Relaxed surfaces of Ca4ZnSe5 (R3m)

Miller indices refer to the conventional cell with roughly a = 4.4 Å, c = 56.1 Å. A slab's termination, or an adsorbate's site, needn't be the most stable one. Unless it was free, the lattice is the bulk crystal's, which may come from another functional.

A (11-20) slab (20 Ca, 25 Se and 5 Zn atoms), relaxed in r2SCAN:
50
Lattice="7.7513 0 0 2.5838 18.7825 0 0 0 23.9705" pbc="T T F"
Se 5.119 1.208 7.293
Se 2.602 15.946 7.27
Se 2.433 5.081 7.39
Se 5.346 12.013 7.353
Ca 4.961 3.97 7.499
Ca 10.121 18.687 7.514
Ca 5.065 14.751 7.575
Ca 7.838 10.928 7.689
Se 7.831 8.18 8.058
Zn 2.242 7.179 8.485
Ca 3.89 0.085 9.57
Se 1.228 1.04 9.626
Ca 1.2 3.888 9.616
Ca 9.159 14.98 9.624
Se 6.515 16 9.625
Se 6.329 4.899 9.727
Ca 4.135 10.999 9.681
Se 9.3 12.134 9.724
Zn 6.509 7.341 9.956
Se 3.918 8.116 9.995
Ca 0.01 0.026 11.985
Se 5.098 0.998 11.985
Ca 5.039 3.85 11.985
Se 2.409 4.869 11.985
Zn 2.57 7.328 11.985
Se 7.77 8.073 11.985
Ca 8.019 10.97 11.985
Se 5.419 12.079 11.985
Ca 5.314 14.946 11.985
Se 2.666 15.964 11.985
Zn 6.509 7.341 14.015
Se 3.918 8.116 13.975
Se 6.329 4.899 14.243
Se 9.3 12.134 14.247
Se 1.228 1.04 14.345
Ca 4.135 10.999 14.289
Ca 9.159 14.98 14.347
Se 6.515 16 14.345
Ca 3.89 0.085 14.401
Ca 1.2 3.888 14.354
Zn 2.242 7.179 15.485
Se 7.831 8.18 15.912
Ca 7.838 10.928 16.281
Ca 5.065 14.751 16.395
Ca 4.961 3.97 16.472
Ca 10.121 18.687 16.457
Se 2.433 5.081 16.581
Se 5.346 12.013 16.618
Se 5.119 1.208 16.677
Se 2.602 15.946 16.701

A (0 1 -1 20) slab (20 Ca, 25 Se and 5 Zn atoms), relaxed in r2SCAN with the first 10 atoms held:
50
Lattice="4.4752 0 0 0 31.9433 0 0 0 24.6588" pbc="T T F"
Ca 2.238 3.297 12.102
Se 0 30.424 12.068
Se 0 4.983 12.224
Ca 2.238 9.783 12.235
Zn 2.238 28.981 12.28
Se 0 11.472 12.362
Ca 2.238 16.272 12.373
Se 0 17.961 12.5
Ca 2.238 22.761 12.513
Se 0 24.416 12.591
Se 0 11.653 7.601
Se 0 18.133 7.591
Ca 2.238 10.118 7.848
Ca 2.238 16.578 7.793
Se 0 24.322 7.831
Se 0 31.164 7.759
Se 0 4.031 8.045
Ca 2.238 22.793 7.972
Zn 2.238 3.019 8.538
Ca 2.238 29.963 8.744
Ca 0 6.342 9.776
Se 2.238 8.116 9.808
Zn 0 0.025 10.023
Ca 0 13.096 10.007
Se 2.238 14.808 9.958
Ca 0 19.443 10.085
Ca 0 25.916 10.13
Se 2.238 1.239 10.188
Se 2.238 21.126 10.227
Se 2.238 27.606 10.247
Se 2.238 27.437 14.208
Zn 0 26.115 14.328
Ca 0 0.018 14.518
Se 2.238 1.756 14.501
Ca 0 6.495 14.626
Se 2.238 8.209 14.574
Se 2.238 14.611 14.68
Ca 0 12.908 14.819
Ca 0 19.703 14.933
Se 2.238 21.531 15.071
Zn 2.238 23.757 16.035
Se 0 24.887 16.482
Ca 2.238 28.863 16.646
Ca 2.238 3.485 16.696
Ca 2.238 16.436 16.802
Ca 2.238 9.826 16.86
Se 0 30.418 16.868
Se 0 5.033 17.017
Se 0 17.958 17.077
Se 0 11.364 17.158

A (11-23) slab (20 Ca, 25 Se and 5 Zn atoms), relaxed in r2SCAN with the first 18 atoms held:
50
Lattice="7.7513 0 0 -1.2919 18.9153 0 0 0 25.8417" pbc="T T F"
Ca 6.459 17.861 11.079
Se 5.168 0.034 11.208
Ca 5.168 2.847 11.543
Se 2.584 3.876 11.666
Zn 2.584 6.292 11.954
Se 0 6.963 12.034
Ca 0 9.803 12.372
Se 5.168 10.886 12.501
Ca 5.168 13.697 12.836
Se 2.584 14.785 12.966
Ca 2.584 17.597 13.301
Se 0 18.684 13.43
Ca 1.292 2.582 13.765
Se 6.459 3.611 13.888
Zn 6.459 6.027 14.176
Se 3.876 6.699 14.256
Ca 3.876 9.538 14.594
Se 1.292 10.621 14.723
Se 5.139 11.704 7.737
Ca -0.111 10.724 7.858
Ca 4.992 14.35 8.424
Se 2.417 15.285 8.379
Se 6.925 8.145 8.511
Se 1.194 0.279 8.869
Ca 2.35 17.977 9.066
Se 6.332 4.041 9.213
Ca 1.153 2.971 9.407
Zn 1.237 8.353 9.699
Se 3.317 7.301 9.885
Ca 4.359 9.988 9.893
Zn 6.785 6.177 9.965
Se 1.525 10.937 10.143
Ca 1.349 13.933 10.594
Se 6.487 15.007 10.671
Se 6.619 14.448 15.152
Ca 1.535 13.581 15.329
Se 4.141 18.545 15.331
Zn 2.122 5.625 15.586
Ca -1.099 17.295 15.656
Se 0.014 6.653 16.097
Ca 5.016 2.304 16.157
Se 2.305 3.362 16.313
Ca -0.2 9.372 16.677
Se 5.071 10.471 16.979
Ca 5.157 13.267 17.217
Se 2.934 14.804 17.438
Ca 3.102 17.762 17.855
Se 0.335 18.09 17.897
Ca 0.67 1.676 18.234
Se 5.716 1.456 18.688

A (10-11) slab (24 Ca, 30 Se and 6 Zn atoms), relaxed in r2SCAN with the first 20 atoms held:
60
Lattice="4.4752 0 0 0 37.6538 0 0 0 26.0327" pbc="T T F"
Zn 2.238 7.474 11.377
Zn 0 26.301 11.377
Se 2.238 5.046 11.544
Se 0 23.873 11.544
Ca 0 15.003 12.154
Ca 2.238 33.829 12.154
Se 0 12.178 12.348
Se 2.238 31.005 12.348
Ca 0 4.101 12.903
Ca 2.238 22.928 12.903
Se 0 1.275 13.098
Se 2.238 20.102 13.098
Ca 2.238 11.178 13.712
Ca 0 30.005 13.712
Se 2.238 8.326 13.908
Se 0 27.153 13.908
Ca 2.238 0.271 14.462
Ca 0 19.098 14.462
Se 0 16.273 14.656
Se 2.238 35.1 14.656
Se 0 4.42 7.849
Se 2.238 23.238 7.867
Se 2.238 12.353 8.499
Se 0 31.171 8.51
Ca 0 14.352 8.792
Ca 2.238 33.171 8.795
Ca 2.238 3.189 9.082
Se 0 19.254 9.149
Ca 0 21.987 9.082
Se 2.238 0.448 9.159
Zn 0 5.988 9.454
Zn 2.238 24.778 9.499
Ca 0 11.015 9.744
Ca 2.238 29.82 9.735
Se 2.238 15.623 10.346
Se 0 34.446 10.349
Se 0 8.149 10.351
Se 2.238 26.969 10.351
Ca 2.238 18.596 10.609
Ca 0 37.429 10.608
Zn 0 7.849 14.964
Zn 2.238 26.684 14.987
Se 0 5.441 15.449
Se 2.238 24.266 15.462
Se 2.238 12.442 16.067
Se 0 31.1 16.184
Ca 0 33.893 16.165
Ca 2.238 15.283 16.33
Ca 2.238 6.9 16.757
Se 2.238 18.714 16.793
Ca 0 25.747 16.773
Se 0 8.805 17.224
Se 2.238 0.368 17.346
Se 2.238 27.62 17.255
Ca 0 12.029 17.575
Ca 2.238 31.034 17.743
Ca 0 17.591 17.941
Se 2.238 33.974 18.198
Ca 0 36.605 18.214
Se 0 14.864 18.303
